Relaxed structures from a DFT study of S substituting for Si at the coincidence interface of B20 CoSi(001) with O-terminated α-quartz SiO2(0001)

They can include metastable forms and reference structures, such as a clean host or a free molecule. Learned potentials proposed many of the starting structures, and made any amorphous part.

A slab (Co81O84Si116, net moment 12.1 μB), relaxed in r2SCAN with the first 53 atoms held:
281
Lattice="8.7644 0 0 -4.3822 17.5288 0 0 0 35.24" pbc="T T F"
Si 1.779 1.91 15.223
Si 1.935 6.838 15.227
Si 5.923 9.866 15.174
Si 1.665 12.05 15.224
Si -2.712 14.77 15.237
Si 5.79 0.029 15.268
Si 5.902 5.007 15.296
O 5.599 11.293 15.894
O 2.257 5.487 15.989
O 2.32 0.68 16.086
O -2.026 13.551 16.119
O 5.605 1.396 16.151
O 0.958 2.953 16.174
O -3.425 15.816 16.23
O 1.158 16.252 16.186
O 5.63 6.295 16.271
O 6.083 8.739 16.335
O 1.351 13.187 16.349
O 1.503 8 16.36
O 1.635 10.843 16.373
O 6.093 3.86 16.478
Si -2.283 12.115 17.011
Si 5.41 2.585 17.376
Si 5.689 7.503 17.513
Co 2.191 9.478 17.699
Si 1.246 11.928 17.727
Si 1.324 3.064 17.773
Si 1.353 16.142 17.834
Si -3.097 16.15 17.826
Co 2.169 0.791 17.932
Co 6.529 5.221 17.875
Co 2.159 5.287 17.875
Si 1.224 7.343 17.906
Co -2.199 9.685 18.043
Co 2.145 14.01 18.05
Co 6.538 0.801 18.093
Co -2.212 14.024 18.121
Si -0.047 0.686 18.599
Si -0.047 5.081 18.567
Si -0.059 9.455 18.641
Si 4.325 13.792 18.649
Co 3.506 2.916 18.703
Si 4.292 5.077 18.677
Si 4.324 9.534 18.676
Co -0.844 11.763 18.687
Si 4.316 0.619 18.761
Co 7.871 2.94 18.836
Co -0.959 7.318 18.767
Co 3.523 7.393 18.766
Si -0.055 13.936 18.759
Co 3.342 11.687 18.855
Co -0.933 16.084 18.909
Co 3.48 16.097 18.883
O 3.844 3.487 6.537
O -0.76 5.768 6.504
O 3.688 8.125 6.612
O -0.448 11.111 6.556
O -0.421 16.075 6.574
O 7.139 1.264 6.731
O 3.517 12.851 6.784
O 6.397 2.262 7.751
O 1.088 4.449 7.753
O 1.148 9.532 7.793
O 1.084 14.442 7.925
O 2.405 15.056 7.936
O 2.388 5.028 8.035
Si -0.183 5.532 7.993
Si 3.532 3.784 8.1
Si 3.531 8.798 8.072
O 2.456 10.096 8.08
Si -0.074 10.658 8.058
Si 3.466 13.758 8.115
Si -0.1 15.624 8.087
Si 7.65 1.362 8.267
O 4.852 14.473 8.535
O 0.3 1.999 8.614
O 4.866 9.468 8.676
O 0.43 6.813 8.755
O -1.313 9.951 8.806
O -1.334 14.918 8.846
O 2.893 2.534 8.915
O 4.76 4.419 8.932
O 7.416 4.908 8.925
O 0.468 11.817 9.039
O 0.449 16.807 9.043
O 3.003 7.641 9.074
O 7.362 0.18 9.313
O 2.984 12.824 9.345
Si 6.143 9.565 9.65
Si -2.713 14.599 9.605
Si 1.508 2.2 9.672
Si 6.116 4.527 9.796
Si 1.614 7.199 9.771
Si 1.657 12.227 10.036
Si 1.664 17.111 10.048
O 6.434 8.153 10.387
O -2.513 13.223 10.434
O 1.642 0.841 10.512
O 6.429 3.108 10.526
O 1.102 8.458 10.648
O 1.169 3.41 10.689
O -3.09 15.756 10.666
O 1.9 5.974 10.784
O 5.811 10.656 10.804
O 2.12 15.773 10.826
O 5.868 5.642 10.949
O 2.116 10.935 10.894
O 5.53 0.69 11.113
O 1.069 13.341 11.063
Si -2.837 12.09 11.519
Si -2.984 17.125 11.494
Si 1.472 4.676 11.626
Si 6.085 7.115 11.561
Si 1.506 9.649 11.633
Si 5.979 2.115 11.723
Si 1.544 14.668 11.844
O 4.732 7.598 12.311
O 4.552 12.431 12.309
O 0.102 4.941 12.45
O 0.128 10.05 12.372
O 4.408 17.282 12.363
O 4.731 2.749 12.514
O -1.694 17.083 12.465
O 2.692 4.416 12.649
O -1.657 12.009 12.643
O 0.272 15.274 12.618
O 7.236 1.896 12.722
O -1.486 7.053 12.67
O 2.619 9.188 12.702
O 2.718 14.29 12.894
Si 8.18 0.796 13.448
Si 3.839 8.403 13.371
Si -0.638 11.012 13.387
Si -0.65 16.326 13.415
Si 3.779 3.596 13.49
Si -0.538 6.01 13.468
Si 3.832 13.283 13.467
O 0.699 1.521 14.086
O 0.285 17.456 14.109
O 0.655 6.791 14.222
O 4.75 9.493 14.162
O 0.442 11.906 14.204
O 4.721 4.651 14.303
O 4.941 14.137 14.267
O -1.427 10.051 14.434
O 3.053 2.633 14.541
O 3.241 7.379 14.456
O 3.068 12.245 14.478
O -1.494 15.452 14.475
O 7.267 0.054 14.585
O 7.304 5.21 14.551
Co 1.252 2.033 20.022
Si 6.475 4.246 20.004
Si 2.143 4.28 20.013
Co 1.254 6.414 20.048
Co 5.619 6.393 20.031
Si 2.136 8.654 20.031
Co 1.223 10.755 19.991
Co 5.621 2.048 20.084
Si 6.48 8.628 20.066
Co 5.623 10.807 20.122
Si -2.281 12.989 20.101
Si 2.108 13.037 20.119
Co -3.164 15.177 20.128
Si -2.278 17.412 20.118
Si 2.131 17.411 20.126
Co 1.241 15.188 20.174
Si 3.475 2.071 20.881
Si 7.875 2.066 20.897
Co 4.37 4.196 20.941
Si -0.893 6.438 20.854
Si 3.488 6.452 20.87
Si -0.912 10.833 20.86
Si 3.483 10.824 20.921
Co 0.018 4.188 20.961
Co -0.006 8.588 20.958
Co 4.387 8.586 20.974
Co 0.01 12.941 21.012
Co 4.365 12.957 21.028
Si -0.908 15.2 20.974
Si 3.488 15.204 20.951
Co 0.011 17.347 21.045
Co 4.378 17.351 21.035
Co 2.178 5.125 22.213
Co 6.558 5.113 22.173
Co -2.198 9.505 22.228
Co 2.158 9.514 22.213
Co 2.166 0.753 22.256
Co 6.573 0.759 22.267
Si 1.306 2.88 22.291
Si 5.663 2.887 22.281
Si 1.307 7.262 22.254
Si 5.689 7.251 22.265
Si 1.296 11.629 22.328
Si 5.698 11.648 22.335
Co -2.206 13.874 22.281
Co 2.19 13.88 22.295
Si -3.083 16.02 22.35
Si 1.298 16.027 22.381
Co 7.787 2.953 23.143
Si -0.08 5.087 23.07
Si 4.304 5.068 23.079
Co -0.943 7.322 23.122
Co 3.433 7.316 23.131
Si -0.064 9.462 23.102
Si 4.307 9.461 23.103
Si -0.072 0.693 23.165
Si 4.271 0.692 23.174
Co 3.437 2.923 23.154
Co -0.928 11.697 23.208
Co 3.436 11.706 23.19
Si -0.064 13.83 23.165
Si 4.337 13.832 23.17
Co -0.956 16.091 23.205
Co 3.424 16.073 23.213
Co 1.233 2.027 24.449
Co 5.604 2.018 24.403
Si 2.11 4.239 24.448
Co 1.231 6.387 24.375
Co 5.613 6.382 24.395
Si 6.498 4.265 24.5
Si 2.121 8.62 24.477
Si 6.504 8.608 24.485
Co 1.24 10.762 24.474
Co 5.619 10.755 24.464
Co -3.125 15.146 24.501
Co 1.295 15.11 24.512
Si -2.224 12.997 24.607
Si 2.156 12.978 24.602
Si -2.279 17.392 24.622
Si 2.113 17.406 24.601
Si -0.909 15.166 25.241
Si 3.467 2.1 25.345
Si 7.869 2.12 25.292
Co -0.017 4.25 25.311
Co 4.365 4.222 25.319
Si -0.877 6.453 25.294
Si 3.498 6.455 25.282
Co -0.003 8.568 25.298
Co 4.367 8.565 25.306
Si -0.885 10.792 25.342
Si 3.499 10.786 25.335
Co 4.408 12.937 25.404
Si 3.562 15.137 25.392
Co -0.024 17.398 25.449
Co 4.311 17.407 25.365
Co 0.013 12.979 25.47
Co 2.136 5.175 26.501
Co 6.471 1.029 26.645
Co 6.536 5.189 26.58
Co -2.253 9.454 26.593
Co 2.139 9.459 26.604
Co 2.137 0.831 26.711
Co 2.176 13.787 26.821
Co -2.147 13.958 26.823
Co 2.316 16.328 26.802
Si 1.227 2.976 26.868
Si 1.237 7.292 26.888
Si 5.623 7.287 26.869
Si 1.247 11.517 26.918
Si 5.63 11.56 26.94
Si 5.61 3.083 26.976
Co 0.28 15.352 27.089
Si -0.134 0.858 27.443
Co 7.835 3.053 27.447
Co -3.886 16.038 27.36
Si -1.631 16.332 27.424
Si 4.346 0.911 27.509
Co 3.389 3.099 27.51
Si 4.375 5.186 27.471
Co -0.944 7.32 27.451
Co 3.405 7.267 27.453
Si -0.099 9.408 27.502
Si 4.282 9.412 27.496
Co -0.978 11.514 27.534
Co 3.451 11.594 27.495
Si -0.059 5.167 27.574
Si 4.422 13.668 27.61
Si -0.025 13.403 27.931
Si 2.877 15.24 28.659
Si 2.385 5.583 28.777

A slab (Co81O84SSi115, net moment 17.1 μB), relaxed in r2SCAN with the first 53 atoms held:
281
Lattice="8.7644 0 0 -4.3822 17.5288 0 0 0 35.24" pbc="T T F"
Si 1.779 1.91 15.223
Si 1.935 6.838 15.227
Si 5.923 9.866 15.174
Si 1.665 12.05 15.224
Si -2.712 14.77 15.237
Si 5.79 0.029 15.268
Si 5.902 5.007 15.296
O 5.599 11.293 15.894
O 2.257 5.487 15.989
O 2.32 0.68 16.086
O -2.026 13.551 16.119
O 5.605 1.396 16.151
O 0.958 2.953 16.174
O -3.425 15.816 16.23
O 1.158 16.252 16.186
O 5.63 6.295 16.271
O 6.083 8.739 16.335
O 1.351 13.187 16.349
O 1.503 8 16.36
O 1.635 10.843 16.373
O 6.093 3.86 16.478
Si -2.283 12.115 17.011
Si 5.41 2.585 17.376
Si 5.689 7.503 17.513
Co 2.191 9.478 17.699
Si 1.246 11.928 17.727
Si 1.324 3.064 17.773
Si 1.353 16.142 17.834
Si -3.097 16.15 17.826
Co 2.169 0.791 17.932
Co 6.529 5.221 17.875
Co 2.159 5.287 17.875
Si 1.224 7.343 17.906
Co -2.199 9.685 18.043
Co 2.145 14.01 18.05
Co 6.538 0.801 18.093
Co -2.212 14.024 18.121
Si -0.047 0.686 18.599
Si -0.047 5.081 18.567
Si -0.059 9.455 18.641
Si 4.325 13.792 18.649
Co 3.506 2.916 18.703
Si 4.292 5.077 18.677
Si 4.324 9.534 18.676
Co -0.844 11.763 18.687
Si 4.316 0.619 18.761
Co 7.871 2.94 18.836
Co -0.959 7.318 18.767
Co 3.523 7.393 18.766
Si -0.055 13.936 18.759
Co 3.342 11.687 18.855
Co -0.933 16.084 18.909
Co 3.48 16.097 18.883
O 3.565 3.898 6.481
S -2.004 8.234 6.598
O 3.696 12.967 6.575
O -0.487 15.93 6.56
O 7.088 1.508 6.7
O -1.317 6.966 7.148
O -1.073 9.432 7.074
O 5.304 8.205 7.271
O 0.668 4.916 7.626
O 6.281 2.396 7.774
O 2.735 9.76 7.766
O 1.393 9.12 7.853
Si 3.517 13.712 7.943
O 2.376 14.985 7.91
Si 3.233 4.014 8.001
O 1.073 14.362 7.987
Si -0.145 15.537 8.062
O 2.011 5.279 8.154
Si 7.526 1.475 8.262
Si -0.467 5.949 8.272
Si 3.997 8.772 8.329
Si 0.052 10.068 8.296
O 0.583 11.563 8.575
O 4.829 14.442 8.577
O 0.129 2.146 8.715
O 2.681 2.699 8.805
O -1.327 14.787 8.883
O 4.454 4.59 8.971
O 7.101 5.167 8.97
O 3.246 7.54 9.04
O 0.369 16.756 9.007
O 0.366 7.013 9.118
O 2.975 12.71 9.126
O 7.256 0.201 9.199
O 4.97 9.735 9.166
O -0.996 9.825 9.49
Si -2.727 14.528 9.622
Si 1.421 2.232 9.68
Si 1.6 12.206 9.744
Si 5.816 4.588 9.819
Si 1.836 7.143 9.836
Si 1.596 17.101 9.979
Si 6.297 9.54 10.106
O 1.629 0.807 10.407
O 6.247 3.147 10.44
O -2.553 13.111 10.433
O 6.395 7.988 10.498
O 1.979 10.939 10.692
O -3.052 15.697 10.699
O 1.142 3.363 10.81
O 2.087 5.878 10.787
O 1.498 8.396 10.797
O 0.986 13.335 10.761
O 2.086 15.775 10.766
O 5.484 0.692 11.051
O 5.627 5.574 11.107
O 6.004 10.557 11.297
Si -2.964 17.119 11.451
Si 5.923 2.116 11.666
Si 1.484 4.667 11.671
Si 5.916 7.032 11.708
Si 1.536 9.74 11.653
Si -2.779 12.137 11.68
Si 1.471 14.6 11.683
O 4.562 7.712 12.266
O 0.088 10.076 12.298
O 4.432 17.316 12.327
O 0.08 5.091 12.366
O 4.574 12.433 12.384
O -1.671 17.106 12.426
O 4.7 2.737 12.514
O 0.21 15.199 12.501
O 7.233 1.909 12.611
O 2.625 14.161 12.746
O 2.625 4.4 12.768
O -1.686 7.001 12.841
O 2.611 9.506 12.833
O -1.569 12.199 12.765
Si 8.18 0.835 13.4
Si 3.756 8.527 13.393
Si -0.633 11.033 13.379
Si -0.646 16.284 13.356
Si 3.778 3.582 13.523
Si -0.577 6.012 13.514
Si 3.791 13.319 13.472
O 0.695 1.566 14.061
O 0.316 17.378 14.076
O 0.618 6.801 14.249
O 4.743 9.512 14.187
O 0.496 11.859 14.174
O 4.734 4.667 14.281
O 4.877 14.217 14.263
O 3.175 7.432 14.404
O -1.447 10.056 14.386
O -1.506 15.424 14.423
O 7.257 0.112 14.547
O 3.076 12.29 14.514
O 3.093 2.61 14.587
O 7.337 5.128 14.583
Co 1.252 2.033 20.022
Si 6.476 4.247 20.005
Si 2.145 4.279 20.013
Co 1.255 6.414 20.049
Co 5.619 6.395 20.033
Si 2.136 8.65 20.029
Co 1.221 10.749 19.996
Co 5.622 2.049 20.085
Si 6.481 8.627 20.067
Co 5.626 10.804 20.124
Si -2.287 12.989 20.099
Si 2.11 13.036 20.116
Co -3.167 15.179 20.123
Si -2.279 17.413 20.116
Si 2.13 17.412 20.126
Co 1.239 15.189 20.172
Si 3.477 2.072 20.882
Si 7.875 2.069 20.9
Co 4.375 4.194 20.943
Si -0.891 6.437 20.854
Si 3.489 6.448 20.871
Si -0.911 10.834 20.866
Si 3.487 10.825 20.915
Si 3.489 15.205 20.95
Co 0.022 4.188 20.959
Co 0.003 8.589 20.974
Co 4.386 8.583 20.979
Co 0.009 12.943 21.002
Co 4.362 12.951 21.038
Si -0.915 15.203 20.97
Co 0.01 17.35 21.043
Co 4.376 17.354 21.033
Co 2.181 5.116 22.212
Co 6.564 5.116 22.176
Co -2.195 9.499 22.229
Co 2.174 9.522 22.211
Co 2.164 0.755 22.253
Co 6.572 0.759 22.269
Si 1.307 2.878 22.294
Si 5.668 2.888 22.288
Si 1.312 7.255 22.264
Si 5.694 7.251 22.27
Si 1.285 11.63 22.324
Si 5.703 11.644 22.338
Co -2.214 13.877 22.274
Co 2.193 13.879 22.283
Si -3.091 16.021 22.344
Si 1.296 16.029 22.375
Co 7.792 2.952 23.149
Si -0.07 5.087 23.071
Si 4.312 5.07 23.083
Co -0.934 7.33 23.128
Co 3.442 7.308 23.124
Si -0.081 9.468 23.131
Si 4.316 9.45 23.121
Si -0.074 13.835 23.136
Si -0.074 0.692 23.168
Si 4.271 0.688 23.177
Co 3.443 2.918 23.157
Co -0.934 11.68 23.202
Co 3.418 11.698 23.192
Si 4.327 13.831 23.177
Co -0.969 16.104 23.191
Co 3.419 16.075 23.213
Co 5.603 2.008 24.411
Si 2.117 4.233 24.442
Co 1.244 6.389 24.391
Co 5.638 6.387 24.401
Co 1.292 10.709 24.431
Co 1.233 2.021 24.453
Si 6.507 4.264 24.507
Si 2.147 8.603 24.478
Si 6.529 8.622 24.506
Co 5.625 10.753 24.454
Co 1.289 15.118 24.478
Co -3.147 15.161 24.488
Si -2.234 12.991 24.578
Si 2.147 12.956 24.621
Si -2.288 17.387 24.624
Si 2.1 17.39 24.61
Si -0.927 15.156 25.21
Si 3.468 2.096 25.348
Si 7.868 2.116 25.297
Co 4.376 4.218 25.315
Co -0.009 4.251 25.315
Si -0.871 6.458 25.274
Si 3.519 6.456 25.287
Co 4.393 8.556 25.325
Co -0.016 13.02 25.349
Co -0.001 8.621 25.391
Si 3.494 10.795 25.378
Co 4.414 12.938 25.389
Si 3.537 15.12 25.414
Co 4.3 17.396 25.375
Si -0.774 10.839 25.454
Co -0.035 17.36 25.473
Co 2.169 5.156 26.489
Co 6.557 5.187 26.592
Co 2.222 9.393 26.641
Co -2.207 9.495 26.606
Co 2.15 0.821 26.716
Co 6.477 1.013 26.651
Si 1.274 7.252 26.806
Co 2.162 13.734 26.804
Co -2.209 13.949 26.764
Co 2.203 16.284 26.793
Si 1.241 2.968 26.865
Si 5.635 7.288 26.884
Co 1.143 11.443 26.901
Si 5.749 11.643 26.929
Si 5.625 3.079 26.973
Co 0.214 15.149 27.099
Co -3.917 16.047 27.343
Co 7.848 3.055 27.445
Co -0.921 7.375 27.375
Si -1.63 16.299 27.384
Si -0.126 0.867 27.451
Si 4.355 0.935 27.514
Co 3.403 3.099 27.5
Si 4.391 5.177 27.477
Co 3.431 7.261 27.475
Si 4.385 9.42 27.538
Co 3.521 11.593 27.486
Si -0.034 5.169 27.568
Si -0.301 13.032 27.631
Si 4.428 13.657 27.629
Si 2.849 15.19 28.615
Si 2.382 5.574 28.769
Si 2.233 10.322 28.76

A slab (Co81O84SSi115, net moment 18.3 μB), relaxed in r2SCAN with the first 53 atoms held:
281
Lattice="8.7644 0 0 -4.3822 17.5288 0 0 0 35.24" pbc="T T F"
Si 1.779 1.91 15.223
Si 1.935 6.838 15.227
Si 5.923 9.866 15.174
Si 1.665 12.05 15.224
Si -2.712 14.77 15.237
Si 5.79 0.029 15.268
Si 5.902 5.007 15.296
O 5.599 11.293 15.894
O 2.257 5.487 15.989
O 2.32 0.68 16.086
O -2.026 13.551 16.119
O 5.605 1.396 16.151
O 0.958 2.953 16.174
O -3.425 15.816 16.23
O 1.158 16.252 16.186
O 5.63 6.295 16.271
O 6.083 8.739 16.335
O 1.351 13.187 16.349
O 1.503 8 16.36
O 1.635 10.843 16.373
O 6.093 3.86 16.478
Si -2.283 12.115 17.011
Si 5.41 2.585 17.376
Si 5.689 7.503 17.513
Co 2.191 9.478 17.699
Si 1.246 11.928 17.727
Si 1.324 3.064 17.773
Si 1.353 16.142 17.834
Si -3.097 16.15 17.826
Co 2.169 0.791 17.932
Co 6.529 5.221 17.875
Co 2.159 5.287 17.875
Si 1.224 7.343 17.906
Co -2.199 9.685 18.043
Co 2.145 14.01 18.05
Co 6.538 0.801 18.093
Co -2.212 14.024 18.121
Si -0.047 0.686 18.599
Si -0.047 5.081 18.567
Si -0.059 9.455 18.641
Si 4.325 13.792 18.649
Co 3.506 2.916 18.703
Si 4.292 5.077 18.677
Si 4.324 9.534 18.676
Co -0.844 11.763 18.687
Si 4.316 0.619 18.761
Co 7.871 2.94 18.836
Co -0.959 7.318 18.767
Co 3.523 7.393 18.766
Si -0.055 13.936 18.759
Co 3.342 11.687 18.855
Co -0.933 16.084 18.909
Co 3.48 16.097 18.883
O 3.844 3.488 6.535
O -0.76 5.771 6.501
O 3.689 8.123 6.606
O -0.448 11.113 6.553
O -0.414 16.071 6.569
O 7.138 1.264 6.729
O 3.519 12.845 6.781
O 6.395 2.262 7.75
O 1.09 4.449 7.739
O 1.151 9.533 7.778
O 1.085 14.437 7.92
O 2.406 15.051 7.93
O 2.388 5.023 8.042
Si -0.182 5.529 7.989
Si 3.531 3.78 8.099
Si 3.532 8.794 8.067
O 2.457 10.092 8.082
Si -0.072 10.655 8.053
Si 3.467 13.754 8.11
Si -0.098 15.619 8.082
Si 7.648 1.362 8.265
O 4.855 14.466 8.529
O 0.299 1.997 8.612
O 4.867 9.462 8.672
O 0.43 6.808 8.757
O -1.312 9.945 8.797
O -1.332 14.911 8.84
O 2.893 2.526 8.909
O 4.758 4.413 8.934
O 7.414 4.902 8.916
O 0.469 11.81 9.04
O 0.449 16.802 9.04
O 3.004 7.635 9.068
O 7.361 0.179 9.311
O 2.984 12.823 9.344
Si 6.145 9.563 9.644
Si -2.713 14.6 9.599
Si 1.507 2.204 9.669
Si 6.117 4.523 9.792
Si 1.614 7.203 9.769
Si 1.656 12.229 10.035
Si 1.662 17.11 10.046
O 6.436 8.155 10.388
O -2.514 13.232 10.44
O 1.636 0.857 10.528
O 6.433 3.106 10.524
O 1.102 8.473 10.629
O -3.09 15.768 10.647
O 1.171 3.428 10.67
O 1.896 5.992 10.799
O 5.815 10.66 10.793
O 2.121 15.776 10.828
O 5.873 5.641 10.944
O 2.116 10.946 10.905
O 5.525 0.691 11.107
O 1.063 13.348 11.054
Si -2.833 12.09 11.517
Si -2.982 17.126 11.493
Si 1.475 4.68 11.625
Si 6.091 7.112 11.559
Si 1.509 9.651 11.63
Si 5.982 2.111 11.72
Si 1.546 14.667 11.843
O 4.741 7.59 12.316
O 4.559 12.422 12.315
O 0.135 10.04 12.38
O 4.414 17.27 12.37
O 4.74 2.746 12.52
O 0.108 4.931 12.458
O -1.687 17.076 12.456
O 2.7 4.41 12.639
O -1.649 12.004 12.636
O 0.279 15.27 12.627
O 7.243 1.886 12.713
O -1.476 7.048 12.662
O 2.627 9.179 12.688
O 2.723 14.282 12.885
Si 8.183 0.79 13.448
Si 3.843 8.398 13.37
Si -0.634 11.008 13.387
Si -0.647 16.325 13.415
Si 3.782 3.594 13.489
Si -0.535 6.006 13.468
Si 3.835 13.278 13.467
O 0.699 1.519 14.087
O 0.284 17.457 14.11
O 0.656 6.79 14.222
O 4.751 9.491 14.162
O 0.443 11.906 14.204
O 4.72 4.652 14.304
O 4.942 14.136 14.267
O -1.427 10.051 14.435
O 3.052 2.634 14.539
O 3.241 7.38 14.456
O 3.069 12.244 14.479
O -1.495 15.453 14.475
O 7.267 0.053 14.585
O 7.303 5.21 14.551
Co 1.251 2.034 20.024
Si 6.477 4.247 20.01
Si 2.145 4.278 20.019
Co 5.62 6.393 20.033
Si 2.137 8.648 20.03
Co 1.224 10.749 19.995
Co 5.62 2.05 20.087
Co 1.26 6.409 20.052
Si 6.485 8.627 20.068
Co 5.627 10.805 20.119
Si -2.287 12.99 20.098
Si 2.11 13.036 20.116
Co -3.168 15.181 20.12
Si -2.281 17.413 20.115
Si 2.129 17.413 20.125
Co 1.238 15.189 20.17
Si 3.475 2.073 20.885
Si 7.873 2.071 20.901
Si -0.888 6.436 20.856
Si 3.489 6.445 20.874
Si -0.909 10.831 20.863
Si 3.489 10.825 20.915
Si 3.489 15.205 20.947
Co 0.022 4.188 20.967
Co 4.371 4.193 20.95
Co 0.01 8.587 20.972
Co 4.388 8.581 20.978
Co 0.011 12.945 21.002
Co 4.361 12.95 21.036
Si -0.916 15.204 20.968
Co 0.008 17.352 21.042
Co 4.373 17.356 21.03
Co 2.161 0.757 22.247
Co 2.183 5.115 22.228
Co 6.567 5.113 22.185
Co -2.199 9.502 22.228
Co 2.183 9.519 22.216
Co 6.567 0.761 22.266
Si 1.309 2.883 22.302
Si 5.666 2.89 22.292
Si 1.313 7.247 22.269
Si 5.698 7.25 22.271
Si 1.292 11.63 22.318
Si 5.706 11.646 22.333
Co -2.216 13.879 22.27
Co 2.193 13.885 22.281
Si -3.095 16.02 22.34
Si 1.293 16.032 22.372
Si -0.066 5.084 23.088
Si 4.314 5.069 23.092
Co -0.932 7.316 23.121
Co 3.451 7.301 23.125
Si -0.077 9.467 23.112
Si 4.328 9.454 23.116
Si -0.075 13.842 23.134
Si -0.077 0.693 23.159
Si 4.263 0.693 23.175
Co 3.434 2.932 23.18
Co 7.791 2.951 23.154
Co -0.928 11.68 23.188
Co 3.419 11.705 23.191
Si 4.326 13.832 23.172
Co -0.975 16.107 23.187
Co 3.418 16.077 23.208
Co 1.228 2.011 24.447
Co 5.594 2.008 24.411
Co 1.26 6.375 24.418
Co 5.634 6.38 24.406
Co 1.295 10.714 24.431
Si 2.129 4.242 24.505
Si 6.506 4.256 24.513
Si 2.162 8.59 24.464
Si 6.549 8.631 24.505
Co 5.646 10.759 24.456
Co 1.294 15.131 24.472
Co -3.154 15.155 24.488
Si -2.232 12.998 24.571
Si 2.146 12.962 24.639
Si -2.301 17.38 24.609
Si 2.083 17.389 24.606
Si -0.931 15.157 25.206
Si 7.843 2.099 25.291
Co 0.008 4.245 25.34
Co 4.377 4.225 25.347
Si -0.873 6.469 25.277
Si 3.526 6.463 25.301
Co 0.034 8.576 25.313
Co 4.42 8.566 25.313
Co -0.027 13.041 25.325
Si 3.468 2.087 25.361
Si 3.52 10.813 25.363
Si -0.763 10.867 25.438
Co 4.415 12.941 25.396
Si 3.524 15.112 25.407
Co 4.282 17.386 25.357
Co -0.049 17.361 25.479
Co 2.18 5.204 26.596
Co 6.558 5.199 26.584
Co 2.25 9.41 26.57
Co -2.145 9.535 26.595
Co 2.118 0.789 26.694
Co 6.419 1.004 26.661
Si 1.216 2.893 26.82
Co 2.161 13.722 26.846
Co -2.202 13.922 26.775
Co 2.204 16.28 26.788
Si 1.291 7.304 26.865
Si 5.693 7.336 26.896
Co 1.141 11.48 26.874
Si 5.744 11.619 26.931
Si 5.603 3.095 27.04
Co 0.215 15.158 27.094
Co -3.919 16.024 27.321
Si -0.169 0.836 27.429
Co 7.818 3.028 27.363
Co -0.883 7.354 27.441
Si -1.638 16.284 27.389
Si 4.304 0.947 27.531
Co 3.383 3.105 27.498
Si -0.061 5.188 27.491
Si 4.384 5.219 27.491
Co 3.512 7.352 27.463
Si -0.021 9.479 27.538
Si 4.409 9.467 27.516
Co 3.492 11.575 27.493
Si -0.262 13.032 27.612
Si 4.431 13.64 27.628
Si 2.876 15.21 28.609
S 1.751 4.261 28.704
Si 2.007 10.345 28.75
